Relaxed surfaces of Mn4Rh2AlGe (I4mm)

Miller indices refer to the conventional cell with roughly a = 4.2 Å, c = 12.9 Å. A slab's termination, or an adsorbate's site, needn't be the most stable one. Unless it was free, the lattice is the bulk crystal's, which may come from another functional.

A (001) slab (2 Al, 2 Ge, 8 Mn and 4 Rh atoms, net moment 2 μB), relaxed in r2SCAN with the first 8 atoms held:
16
Lattice="4.2973 0 0 0 4.2973 0 0 0 25.0324" pbc="T T F"
Al 0 0 10.072
Mn 2.149 2.149 10.28
Mn 2.149 0 11.78
Mn 0 2.149 11.78
Mn 2.149 2.149 13.253
Ge 0 0 13.373
Rh 2.149 0 14.795
Rh 0 2.149 14.795
Mn 0 0 7.142
Ge 2.149 2.149 7.305
Rh 2.149 0 8.712
Rh 0 2.149 8.712
Al 2.149 2.149 16.158
Mn 0 0 16.392
Mn 2.149 0 17.854
Mn 0 2.149 17.854

A (116) slab (7 Al, 7 Ge, 28 Mn and 14 Rh atoms, net moment 8.7 μB), relaxed in r2SCAN with the first 20 atoms held:
56
Lattice="6.0773 0 0 0 10.959 0 0 0 25.7641" pbc="T T F"
Rh 1.519 8.855 10.983
Rh 4.558 8.855 10.983
Al 3.039 10.873 11.271
Mn 0 0.029 11.443
Mn 1.519 2.126 11.848
Mn 4.558 2.126 11.848
Mn 3.039 4.207 12.23
Ge 0 4.274 12.33
Rh 1.519 6.327 12.67
Rh 4.558 6.327 12.67
Al 0 8.346 12.957
Mn 3.039 8.461 13.13
Mn 1.519 10.557 13.534
Mn 4.558 10.557 13.534
Mn 0 1.679 13.916
Ge 3.039 1.746 14.017
Rh 1.519 3.799 14.356
Rh 4.558 3.799 14.356
Al 3.039 5.818 14.644
Mn 0 5.933 14.816
Mn 0 0.988 7.221
Ge 3.039 1.094 7.386
Al 3.039 5.051 7.723
Rh 1.558 3.046 7.832
Rh 4.519 3.046 7.832
Mn 0 5.108 7.865
Mn 1.563 7.24 8.467
Mn 4.515 7.24 8.467
Mn 3.039 9.398 8.657
Ge 0 9.331 8.926
Rh 1.499 0.423 9.334
Rh 4.579 0.423 9.334
Al 0 2.456 9.656
Mn 3.039 2.542 9.846
Mn 1.523 4.704 10.109
Mn 4.554 4.704 10.109
Mn 0 6.76 10.503
Ge 3.039 6.838 10.68
Mn 1.515 7.997 15.27
Mn 4.562 7.997 15.27
Mn 3.039 10.12 15.516
Ge 0 10.187 15.689
Rh 1.516 1.279 15.998
Rh 4.561 1.279 15.998
Al 0 3.325 16.343
Mn 3.039 3.397 16.52
Mn 1.575 5.521 16.94
Mn 4.502 5.521 16.94
Mn 0 7.609 17.53
Rh 1.587 9.653 17.526
Rh 4.491 9.653 17.526
Ge 3.039 7.6 17.624
Al 3.039 0.706 18.003
Mn 0 0.741 18.168
Mn 1.516 2.917 18.581
Mn 4.561 2.917 18.581
